Relaxed surfaces of ZnMg3O4 (Pm-3m)

Miller indices refer to the conventional cell with roughly a = 4.2 Å. A slab's termination, or an adsorbate's site, needn't be the most stable one. Unless it was free, the lattice is the bulk crystal's, which may come from another functional.

A (100) slab (9 Mg, 12 O and 3 Zn atoms), relaxed in r2SCAN+rVV10 with the first 8 atoms held:
24
Lattice="4.2129 0 0 0 4.2129 0 0 0 24.8522" pbc="T T F"
Zn 0 0 11.373
O 2.106 0 11.373
O 0 2.106 11.373
Mg 2.106 2.106 11.373
O 0 0 13.479
Mg 2.106 0 13.479
Mg 0 2.106 13.479
O 2.106 2.106 13.479
O 2.106 0 7.146
O 0 2.106 7.146
Zn 0 0 7.165
Mg 2.106 2.106 7.177
O 0 0 9.268
Mg 2.106 0 9.266
Mg 0 2.106 9.266
O 2.106 2.106 9.27
Zn 0 0 15.608
O 2.106 0 15.578
O 0 2.106 15.578
Mg 2.106 2.106 15.578
Mg 2.106 0 17.656
Mg 0 2.106 17.656
O 2.106 2.106 17.679
O 0 0 17.755

A (110) slab (12 Mg, 16 O and 4 Zn atoms), relaxed in r2SCAN+rVV10:
32
Lattice="4.2129 0 0 0 5.9579 0 0 0 26.2358" pbc="T T F"
O 0 4.481 7.226
Mg 2.106 4.464 7.347
O 2.106 3.025 8.687
Zn 0 3.064 8.652
Mg 0 5.878 8.711
O 2.106 5.9 8.703
O 0 1.517 10.009
Mg 2.106 1.494 10.012
O 0 4.478 10.219
Mg 2.106 4.466 10.202
Zn 0 0.005 11.642
O 2.106 0.009 11.634
Mg 0 2.963 11.625
O 2.106 2.966 11.633
O 0 1.472 13.081
Mg 2.106 1.484 13.093
Mg 2.106 4.463 13.143
O 0 4.451 13.155
Zn 0 2.984 14.594
O 2.106 2.987 14.602
Mg 0 5.941 14.611
O 2.106 5.945 14.603
O 0 1.499 16.017
Mg 2.106 1.487 16.033
O 0 4.496 16.227
Mg 2.106 4.473 16.223
O 2.106 0.046 17.549
Mg 0 2.899 17.525
O 2.106 2.921 17.533
Zn 0 0.085 17.583
Mg 2.106 1.485 18.889
O 0 1.502 19.01

A (310) slab (24 Mg, 32 O and 8 Zn atoms), relaxed in r2SCAN+rVV10 with the first 20 atoms held:
64
Lattice="4.2129 0 0 0 13.3223 0 0 0 24.9778" pbc="T T F"
O 0 5.995 11.157
Mg 2.106 5.995 11.157
O 0 12.656 11.157
Mg 2.106 12.656 11.157
Mg 0 3.997 11.823
O 2.106 3.997 11.823
Zn 0 10.658 11.823
O 2.106 10.658 11.823
O 0 1.998 12.489
Mg 2.106 1.998 12.489
O 0 8.659 12.489
Mg 2.106 8.659 12.489
Mg 0 0 13.155
O 2.106 0 13.155
Zn 0 6.661 13.155
O 2.106 6.661 13.155
O 0 4.663 13.821
Mg 2.106 4.663 13.821
O 0 11.324 13.821
Mg 2.106 11.324 13.821
O 0 11.079 7.124
Mg 2.106 11.014 7.212
O 2.106 2.504 7.824
Zn 0 9.223 7.848
Mg 0 2.471 7.896
O 2.106 9.184 7.874
O 0 0.612 8.526
O 0 7.305 8.5
Mg 2.106 7.301 8.542
Mg 2.106 0.674 8.588
Mg 0 11.963 9.031
O 2.106 11.969 9.05
Zn 0 5.403 9.182
O 2.106 5.392 9.174
O 0 3.406 9.712
Mg 2.106 3.404 9.684
O 0 9.984 9.85
Mg 2.106 9.96 9.855
Zn 0 1.308 10.503
O 2.106 1.332 10.518
Mg 0 7.996 10.512
O 2.106 7.993 10.524
Zn 0 2.672 14.488
O 2.106 2.665 14.455
Mg 0 9.343 14.458
O 2.106 9.324 14.466
O 0 0.676 15.134
Mg 2.106 0.69 15.125
O 0 7.282 15.275
Mg 2.106 7.264 15.293
Mg 0 5.264 15.773
O 2.106 5.277 15.783
Zn 0 12.022 16.035
O 2.106 12.003 15.957
Mg 2.106 3.367 16.425
O 0 10.026 16.424
Mg 2.106 9.987 16.398
O 0 3.39 16.524
Mg 0 1.452 17.077
O 2.106 1.468 17.085
Zn 0 8.192 17.118
O 2.106 8.155 17.175
Mg 2.106 12.966 17.785
O 0 12.936 17.899

A (210) slab (18 Mg, 24 O and 6 Zn atoms), relaxed in r2SCAN+rVV10 with the first 16 atoms held:
48
Lattice="4.2129 0 0 0 9.4203 0 0 0 24.6823" pbc="T T F"
O 0 2.826 10.928
Mg 2.106 2.826 10.928
Zn 0 7.536 10.928
O 2.106 7.536 10.928
Mg 0 0.942 11.87
O 2.106 0.942 11.87
O 0 5.652 11.87
Mg 2.106 5.652 11.87
Zn 0 3.768 12.812
O 2.106 3.768 12.812
O 0 8.478 12.812
Mg 2.106 8.478 12.812
O 0 1.884 13.754
Mg 2.106 1.884 13.754
Mg 0 6.594 13.754
O 2.106 6.594 13.754
O 0 0.748 7.121
Mg 2.106 0.726 7.234
Zn 0 5.471 7.22
O 2.106 5.498 7.164
O 0 3.765 8.173
Mg 2.106 3.801 8.193
Mg 0 8.491 8.201
O 2.106 8.468 8.204
Zn 0 1.865 8.866
O 2.106 1.894 8.936
Mg 2.106 6.598 8.936
O 0 6.59 8.952
O 0 0.009 10.024
Mg 0 4.7 10.026
O 2.106 4.72 10.017
Mg 2.106 9.414 10.023
Zn 0 0.017 14.672
O 0 4.689 14.662
Mg 2.106 4.719 14.658
O 2.106 9.406 14.658
Mg 0 2.823 15.735
O 2.106 2.813 15.719
O 0 7.492 15.73
Mg 2.106 7.512 15.749
Mg 2.106 0.897 16.479
O 0 0.962 16.529
Zn 0 5.612 16.533
O 2.106 5.652 16.495
Mg 2.106 3.964 17.429
Mg 0 8.639 17.421
O 0 3.907 17.532
O 2.106 8.622 17.496
